Relaxed structures: Fd-3m LaPt2(110) on Ia-3 La2O3(110)

2 cells of LaPt2(110) on 1 of La2O3(110), with [1-12] along [1-1-1]; the film is strained by +2.8% and +2.8% in the plane and −2.1% along its normal. The learned potential PET-MAD placed the film on the substrate, for up to three pairs of terminations. DFT then relaxed up to 6 Å on each side of the interface, with the rest of the substrate held and the rest of the film rigid, and the same atoms of each slab alone.

The interface (60 La, 60 O and 40 Pt atoms), relaxed in r2SCAN+rVV10:
160
Lattice="9.8162 0 0 -3.2721 9.2548 0 0 0 46.08" pbc="T T F"
O 5.573 0.933 7.103
La 1.867 5.608 7.053
O 5.866 8.563 7.149
O 4.21 5.542 7.236
La 4.71 3.201 7.293
O -0.43 5.976 7.343
La -1.835 7.83 7.26
La 7.859 1.274 7.455
O 2.182 3.456 7.456
O 6.941 3.511 7.55
O -0.828 9.176 8.768
O 2.235 6.875 8.933
La 4.751 7.072 8.851
O -0.577 2.401 9.078
La -1.573 4.601 9.073
La 1.604 9.248 9.124
O 7.155 6.83 9.174
O 7.274 0.117 9.421
La 1.767 2.192 9.386
O 4.268 2.349 9.405
O 7.106 3.474 10.997
O 4.337 5.976 10.986
La -1.453 7.955 10.964
O -0.543 5.659 11.107
La 8.341 1.429 11.162
O 2.224 3.686 11.235
La 1.822 6.041 11.163
O 0.886 0.883 11.314
O 0.866 8.359 11.299
La 4.739 3.617 11.371
O 4.167 9.246 12.843
La 7.994 4.759 12.915
O -2.488 7.166 12.933
O 4.056 2.019 13.054
La 1.636 2.314 13.144
La 4.908 6.941 13.144
O -0.784 2.609 13.233
O 5.649 4.636 13.444
O 2.488 6.716 13.354
La 1.822 9.123 13.372
La 8.367 1.025 14.919
O 2.377 3.726 14.99
O -0.895 5.52 15.005
O 1.041 0.953 15.079
La 4.722 3.207 15.147
La -1.823 7.834 15.147
O 0.551 8.241 15.215
O 5.993 1.169 15.305
O 5.503 7.937 15.29
La 1.45 5.916 15.376
O 8.775 2.271 16.94
La 1.45 2.446 16.923
O 5.76 4.558 16.851
O 2.721 7.071 17.061
La 4.908 0 17.151
O 3.823 2.184 17.241
La -1.636 4.627 17.151
La 5.095 6.809 17.379
O -2.231 6.984 17.362
O 0.784 4.697 17.451
La 5.095 3.339 18.926
O 1.041 1.318 19.012
O 0.551 8.085 18.997
O 5.993 1.014 19.087
La 8.367 1.421 19.155
La 1.822 6.048 19.155
O 5.503 8.302 19.223
O 7.439 3.735 19.298
O 4.167 5.529 19.312
La -1.823 8.23 19.383
La 4.71 0.152 20.893
O 0.951 4.62 20.869
O 4.065 2.592 20.982
O 7.311 6.646 21.044
La 1.667 2.317 21.165
La 4.907 6.912 21.177
La -1.411 4.516 21.285
O 2.48 7.26 21.312
O 9.076 2.08 21.351
O 2.384 0.004 21.474
O 5.634 0.988 22.916
La 1.84 5.652 23.015
O 5.652 8.256 23.049
O 7.123 3.595 23.079
O 4.297 5.572 23.145
O -0.541 5.867 23.212
La -1.863 7.866 23.214
La 4.735 3.231 23.29
La 7.99 1.223 23.367
O 2.22 3.309 23.361
O 2.321 0.102 24.767
La 1.5 9.161 24.788
La -1.622 4.633 24.863
La 4.773 6.997 25.032
O 2.194 6.838 25.13
O 3.882 9.134 25.067
O -0.75 2.305 25.197
O 7.142 6.694 25.343
La 1.757 2.254 25.395
O 4.202 2.128 25.469
Pt 5.835 4.323 27.038
Pt -0.783 8.987 27.068
Pt 0.388 4.494 27.152
Pt 3.644 9.118 27.16
La 8.285 2.36 27.443
La 1.662 6.948 27.415
La -2.123 6.445 27.704
La 4.629 1.766 27.842
Pt 3.051 4.391 28.438
Pt 4.656 6.726 28.441
Pt 1.444 2.054 28.488
Pt 6.29 9.047 28.538
Pt 0.571 4.369 29.745
Pt 5.497 4.444 29.701
Pt -0.956 8.965 29.654
Pt 3.727 9.064 29.697
La -0.372 1.568 30.923
La 2.912 6.228 30.892
Pt 6.26 2.113 31.029
La 3.047 2.657 30.992
Pt -0.252 6.712 31.037
La 6.329 7.292 30.967
Pt 7.917 4.422 31.057
Pt 1.37 9.046 31.051
Pt 0.553 4.419 32.34
Pt 5.465 4.412 32.34
Pt -1.079 9.039 32.34
Pt 3.825 9.046 32.34
La 4.666 1.502 33.69
Pt 1.364 2.102 33.686
La 7.895 2.693 33.687
Pt 3.014 4.405 33.688
La -1.878 6.13 33.69
Pt 4.636 6.73 33.686
La 1.351 7.32 33.687
Pt 6.286 9.032 33.688
Pt 5.49 4.397 35.048
Pt -1.054 9.024 35.048
Pt 0.53 4.433 35.052
Pt 3.803 9.06 35.052
La -0.252 1.52 36.224
La 3.007 2.686 36.222
La 3.02 6.147 36.224
La 6.279 7.313 36.222
Pt 6.281 2.103 36.404
Pt 7.918 4.415 36.404
Pt -0.263 6.731 36.404
Pt 1.374 9.042 36.404
Pt 5.668 4.271 37.985
Pt 0.347 4.564 37.986
Pt -0.876 8.899 37.985
Pt 3.619 9.192 37.986
Pt 1.374 2.103 38.597
Pt 3.009 4.412 38.6
Pt 4.646 6.73 38.597
Pt 6.281 9.04 38.6
La 4.499 1.638 39.043
La 8.059 2.593 39.032
La -2.045 6.266 39.043
La 1.515 7.221 39.032

The strained slab of Fd-3m LaPt2(110) alone (20 La and 40 Pt atoms), relaxed in r2SCAN+rVV10:
60
Lattice="9.8162 0 0 -3.2721 9.2548 0 0 0 25.6" pbc="T T F"
La 8.527 2.268 6.733
La 1.982 6.896 6.739
Pt 0.673 4.35 6.912
Pt 3.946 8.979 6.912
Pt 6.265 3.867 7.075
Pt -0.279 8.495 7.075
La 4.921 1.347 8
La -1.624 5.973 8
Pt 1.457 2.068 8.389
Pt 3.086 4.37 8.39
Pt 4.729 6.695 8.389
Pt 6.357 8.999 8.389
Pt 0.543 4.442 9.525
Pt 5.535 4.382 9.54
Pt -1.009 9.009 9.54
Pt 3.814 9.068 9.525
La -0.412 1.646 10.652
La 2.862 6.272 10.654
La 3.038 2.675 10.844
La 6.311 7.304 10.844
Pt 6.262 2.123 10.909
Pt 7.907 4.449 10.91
Pt -0.281 6.75 10.909
Pt 1.363 9.076 10.91
Pt 0.55 4.439 12.182
Pt 5.461 4.432 12.183
Pt -1.083 9.059 12.183
Pt 3.822 9.066 12.182
La 4.663 1.523 13.532
Pt 1.361 2.123 13.529
La 7.891 2.713 13.529
Pt 3.011 4.425 13.53
La -1.882 6.15 13.532
Pt 4.633 6.75 13.529
La 1.347 7.34 13.529
Pt 6.283 9.052 13.53
Pt 5.487 4.417 14.89
Pt 0.527 4.453 14.894
Pt -1.058 9.044 14.89
Pt 3.799 9.081 14.894
La -0.256 1.54 16.066
La 3.003 2.706 16.064
La 3.016 6.167 16.066
La 6.276 7.333 16.064
Pt 6.277 2.123 16.246
Pt 7.915 4.435 16.247
Pt -0.267 6.751 16.246
Pt 1.371 9.062 16.247
Pt 5.665 4.291 17.827
Pt 0.343 4.585 17.828
Pt -0.879 8.919 17.827
Pt 3.615 9.212 17.828
Pt 1.37 2.123 18.439
Pt 3.006 4.433 18.442
Pt 4.643 6.75 18.439
Pt 6.278 9.06 18.442
La 4.496 1.659 18.885
La 8.056 2.614 18.874
La -2.049 6.286 18.885
La 1.512 7.241 18.874

The interface (60 La, 60 O and 40 Pt atoms), relaxed in r2SCAN+rVV10:
160
Lattice="9.8162 0 0 -3.2721 9.2548 0 0 0 46.08" pbc="T T F"
O 5.573 0.933 6.746
La 1.867 5.608 6.696
O 5.866 8.563 6.792
La 4.71 3.201 6.935
O 4.21 5.542 6.878
La -1.835 7.83 6.903
O -0.43 5.976 6.986
La 7.859 1.274 7.098
O 2.182 3.456 7.099
O 6.941 3.511 7.193
O -0.828 9.176 8.411
La 4.751 7.072 8.494
O 2.235 6.875 8.576
O -0.577 2.401 8.721
La -1.573 4.601 8.716
O 7.155 6.83 8.817
La 1.604 9.248 8.767
La 1.767 2.192 9.029
O 4.268 2.349 9.048
O 7.274 0.117 9.063
O 7.106 3.474 10.64
O 4.337 5.976 10.629
La -1.453 7.955 10.607
O -0.543 5.659 10.75
La 8.341 1.429 10.805
La 1.822 6.041 10.806
O 2.224 3.686 10.878
O 0.866 8.359 10.941
O 0.886 0.883 10.956
La 4.739 3.617 11.014
O 4.167 9.246 12.486
La 7.994 4.759 12.558
O -2.488 7.166 12.576
O 4.056 2.019 12.697
La 1.636 2.314 12.786
La 4.908 6.941 12.786
O -0.784 2.609 12.876
O 2.488 6.716 12.997
La 1.822 9.123 13.015
O 5.649 4.636 13.087
La 8.367 1.025 14.562
O 2.377 3.726 14.633
O -0.895 5.52 14.647
O 1.041 0.953 14.722
La 4.722 3.207 14.79
La -1.823 7.834 14.79
O 5.993 1.169 14.948
O 5.503 7.937 14.933
O 0.551 8.241 14.858
La 1.45 5.916 15.018
O 5.76 4.558 16.494
O 8.775 2.271 16.583
La 1.45 2.446 16.566
O 2.721 7.071 16.704
La 4.908 0 16.794
La -1.636 4.627 16.794
O 3.823 2.184 16.883
La 5.095 6.809 17.022
O -2.231 6.984 17.005
O 0.784 4.697 17.094
La 5.095 3.339 18.569
O 0.551 8.085 18.64
O 5.993 1.014 18.73
O 1.041 1.318 18.655
La 8.367 1.421 18.798
La 1.822 6.048 18.798
O 7.439 3.735 18.94
O 5.503 8.302 18.866
O 4.167 5.529 18.955
La -1.823 8.23 19.026
O 0.839 4.757 20.505
La 1.731 2.521 20.561
O 4.128 2.559 20.667
O -2.314 6.661 20.74
La 4.95 6.906 20.74
La 4.596 0.077 20.839
O 2.614 7.305 20.824
O -0.7 2.124 20.974
La -1.467 4.412 21.046
O 2.115 0.338 21.459
O 4.314 5.555 22.587
La 1.773 5.835 22.609
O 5.775 8.263 22.602
O 5.653 0.993 22.758
O 2.195 3.378 22.837
La 7.941 1.169 22.856
O 7.101 3.511 22.942
La -1.621 7.55 22.877
O 0.671 8.011 22.95
La 4.681 3.224 23.038
O -0.572 5.45 23.058
La 1.605 1.488 23.824
La 4.888 6.946 24.35
O -0.511 2.156 24.587
La 8.266 4.372 24.819
La 1.772 8.985 24.768
O 3.602 1.754 24.893
O 7.1 6.419 24.95
O 2.523 6.619 24.86
O 4.18 9.203 24.876
Pt 5.117 4.229 26.212
Pt -1.609 8.828 26.16
La 8.811 0.895 26.514
La 2.668 5.708 26.917
La 3.031 1.98 27.206
La 6.517 6.566 27.347
Pt 7.817 3.633 27.732
Pt -0.325 5.966 27.728
Pt 1.224 8.354 27.73
Pt 6.107 1.349 27.78
Pt 0.602 3.563 28.571
Pt 3.829 8.114 28.566
Pt 5.329 3.72 28.817
Pt -1.225 8.32 28.801
La 7.982 1.754 30.024
Pt 1.299 1.338 30.105
Pt 2.912 3.657 30.093
Pt 4.564 5.962 30.119
La 1.363 6.479 30.102
Pt 6.187 8.259 30.104
La 4.524 0.799 30.185
La 7.839 5.324 30.217
Pt 0.437 3.652 31.372
Pt -1.199 8.267 31.447
Pt 3.702 8.29 31.378
Pt 5.353 3.643 31.452
La 9.473 0.73 32.769
Pt 6.17 1.326 32.769
La 2.883 1.916 32.771
Pt 7.822 3.631 32.768
La 2.929 5.357 32.769
Pt -0.374 5.954 32.769
La 6.155 6.544 32.771
Pt 1.277 8.258 32.768
Pt 0.452 3.639 34.122
Pt 5.368 3.638 34.121
Pt -1.176 8.265 34.121
Pt 3.724 8.266 34.122
La 4.535 0.756 35.352
La 7.838 1.89 35.362
La 7.807 5.384 35.352
La 1.294 6.517 35.362
Pt 1.257 1.339 35.472
Pt 2.897 3.645 35.467
Pt 4.529 5.966 35.472
Pt 6.169 8.272 35.467
Pt 5.31 3.678 36.768
Pt -1.234 8.305 36.768
Pt 0.668 3.496 37.062
Pt 3.94 8.123 37.062
Pt 6.188 1.299 37.764
Pt 7.85 3.642 37.758
Pt -0.356 5.926 37.764
Pt 1.306 8.269 37.758
La 9.271 0.883 38.295
La 2.727 5.51 38.295
La 3.102 1.775 38.383
La 6.374 6.402 38.383
Pt 4.883 3.989 39.319
Pt -1.661 8.617 39.319

The strained slab of Fd-3m LaPt2(110) alone (20 La and 40 Pt atoms), relaxed in r2SCAN+rVV10:
60
Lattice="9.8162 0 0 -3.2721 9.2548 0 0 0 26.88" pbc="T T F"
Pt 4.84 4.075 6.895
Pt -1.706 8.704 6.895
La 9.297 0.911 7.906
La 3.061 1.848 7.944
La 2.756 5.538 7.908
La 6.335 6.476 7.943
Pt 6.21 1.311 8.445
Pt 7.867 3.673 8.445
Pt -0.333 5.938 8.446
Pt 1.323 8.299 8.446
Pt 0.678 3.51 9.156
Pt 3.951 8.139 9.155
Pt 5.351 3.676 9.45
Pt -1.193 8.302 9.45
Pt 1.3 1.334 10.728
Pt 2.936 3.647 10.727
Pt 4.572 5.962 10.728
Pt 6.208 8.274 10.727
La 4.551 0.766 10.833
La 7.861 1.895 10.822
La 7.823 5.395 10.833
La 1.318 6.522 10.823
Pt 0.462 3.662 12.021
Pt 3.734 8.29 12.021
Pt 5.374 3.657 12.097
Pt -1.17 8.284 12.097
La 9.493 0.737 13.426
Pt 6.19 1.333 13.426
La 2.903 1.923 13.428
Pt 7.842 3.637 13.425
La 2.949 5.364 13.426
Pt -0.354 5.96 13.426
La 6.175 6.55 13.428
Pt 1.297 8.265 13.425
Pt 0.472 3.646 14.779
Pt 5.388 3.645 14.778
Pt -1.156 8.272 14.778
Pt 3.744 8.273 14.779
La 4.555 0.763 16.009
La 7.858 1.897 16.02
La 7.827 5.39 16.009
La 1.314 6.524 16.02
Pt 1.277 1.345 16.129
Pt 2.916 3.651 16.124
Pt 4.549 5.973 16.129
Pt 6.189 8.279 16.124
Pt 5.33 3.684 17.425
Pt -1.214 8.312 17.425
Pt 0.688 3.503 17.719
Pt 3.96 8.13 17.719
Pt 6.208 1.305 18.421
Pt 7.87 3.649 18.416
Pt -0.336 5.933 18.421
Pt 1.326 8.276 18.416
La 9.291 0.889 18.952
La 3.122 1.782 19.04
La 2.747 5.517 18.952
La 6.394 6.409 19.04
Pt 4.903 3.996 19.976
Pt -1.642 8.623 19.976

The interface (60 La, 60 O and 40 Pt atoms), relaxed in r2SCAN+rVV10:
160
Lattice="9.8162 0 0 -3.2721 9.2548 0 0 0 46.08" pbc="T T F"
O 0.89 4.561 7.039
La 4.711 0.272 7.095
O 4.1 2.507 7.107
O 7.115 6.402 7.239
La 1.665 2.4 7.327
La 4.948 6.988 7.3
O 2.652 7.501 7.319
La -1.365 4.477 7.486
O -0.659 2.122 7.577
O 2.568 0.045 7.651
La 1.816 5.771 8.816
O 4.325 5.663 9.023
O 5.628 8.332 8.982
O 5.627 0.937 9.069
La -1.796 7.83 9.106
La 4.753 3.272 9.202
O 2.262 3.368 9.347
O 7.13 3.611 9.298
O -0.551 5.779 9.299
La 8.031 1.32 9.413
O -0.788 9.168 10.897
O 2.236 6.903 10.962
La 4.723 7.082 10.994
O -0.532 2.456 11.12
La 4.898 0.006 11.2
La -1.616 4.638 11.2
O 7.094 6.813 11.25
La 1.826 2.185 11.41
O 4.312 2.358 11.41
O 7.343 0.053 11.493
O 7.095 3.458 13.022
O 4.314 5.945 13.037
La -1.45 7.966 12.951
O -0.551 5.642 13.112
La 8.367 1.421 13.18
O 2.231 3.675 13.248
La 1.822 6.048 13.18
O 0.895 0.901 13.337
O 0.895 8.362 13.322
La 4.722 3.602 13.408
O 4.167 9.246 14.883
La 7.994 4.759 14.955
O -2.488 7.166 14.973
O 4.056 2.019 15.094
La 1.636 2.314 15.183
La 4.908 6.941 15.183
O -0.784 2.609 15.273
O 2.488 6.716 15.394
La 1.822 9.123 15.412
O 5.649 4.636 15.484
La 8.367 1.025 16.959
O 2.377 3.726 17.03
O -0.895 5.52 17.044
O 1.041 0.953 17.119
La 4.722 3.207 17.187
La -1.823 7.834 17.187
O 5.993 1.169 17.345
O 5.503 7.937 17.33
O 0.551 8.241 17.255
La 1.45 5.916 17.416
O 5.76 4.558 18.891
O 8.775 2.271 18.98
La 1.45 2.446 18.963
O 2.721 7.071 19.101
La 4.908 0 19.191
La -1.636 4.627 19.191
O 3.823 2.184 19.28
La 5.095 6.809 19.419
O -2.231 6.984 19.402
O 0.784 4.697 19.491
La 5.097 3.331 20.992
O 0.526 8.057 21.017
O 5.994 1.009 21.124
O 1.066 1.3 21.055
La 8.373 1.424 21.125
La 1.832 6.032 21.17
O 4.167 5.509 21.321
O 5.512 8.3 21.293
O 7.445 3.787 21.386
La -1.849 8.215 21.437
La 4.659 0.089 22.935
O 0.93 4.595 22.927
O 4.041 2.502 23.009
O 7.327 6.668 23.198
La 4.947 6.817 23.229
O 2.564 7.27 23.203
O 9.048 2.12 23.274
La 1.635 2.294 23.302
La -1.434 4.502 23.559
O -0.961 9.245 23.558
La 1.902 5.693 24.844
O 5.608 0.823 24.931
La 7.917 0.978 24.872
O 4.318 5.315 24.868
O -0.416 6.115 25.044
La 4.734 3.066 25.275
La -1.831 7.92 25.251
O 5.603 8.119 25.282
O 2.282 3.32 25.429
O 7.251 3.291 25.397
Pt 5.74 0.619 27.133
Pt 0.324 1.059 27.108
Pt -0.441 5.627 27.138
Pt 3.986 5.558 27.107
La 7.84 3.054 27.649
La 1.754 3.451 27.654
La 5.018 8.209 27.68
La 1.593 7.228 28.412
Pt 3.201 0.839 28.521
Pt 4.844 3.167 28.53
Pt -1.731 7.827 28.507
Pt 6.45 5.548 28.604
Pt 5.737 0.825 29.692
Pt 0.717 0.878 29.731
Pt -0.81 5.455 29.694
Pt 3.89 5.532 29.686
La 3.116 2.678 30.964
La 6.537 3.719 30.999
La 6.356 7.281 30.987
Pt 8.102 0.875 31.081
Pt -0.083 3.186 31.066
Pt 1.527 5.513 31.099
Pt 3.178 7.833 31.074
La -0.134 8.444 31.089
Pt 0.716 0.892 32.37
Pt 5.628 0.885 32.371
Pt -0.916 5.512 32.371
Pt 3.988 5.519 32.37
Pt 3.178 0.878 33.718
La 8.101 2.603 33.72
Pt 4.799 3.203 33.717
La 1.514 3.793 33.718
Pt 6.45 5.505 33.718
La 1.557 7.23 33.72
Pt -1.745 7.83 33.717
La 4.786 8.421 33.718
Pt 0.694 0.906 35.083
Pt 5.653 0.87 35.079
Pt -0.891 5.497 35.079
Pt 3.966 5.533 35.083
La 3.183 2.62 36.254
La 6.442 3.786 36.253
La 6.455 7.248 36.254
La -0.102 8.413 36.253
Pt 8.082 0.888 36.435
Pt -0.1 3.204 36.435
Pt 1.537 5.515 36.435
Pt 3.172 7.831 36.435
Pt 5.832 0.744 38.015
Pt 0.51 1.037 38.017
Pt -0.712 5.372 38.015
Pt 3.782 5.665 38.017
Pt 3.173 0.885 38.63
Pt 4.809 3.203 38.628
Pt 6.445 5.513 38.63
Pt -1.735 7.83 38.628
La 7.934 2.739 39.073
La 1.678 3.694 39.062
La 1.39 7.366 39.073
La 4.95 8.321 39.062
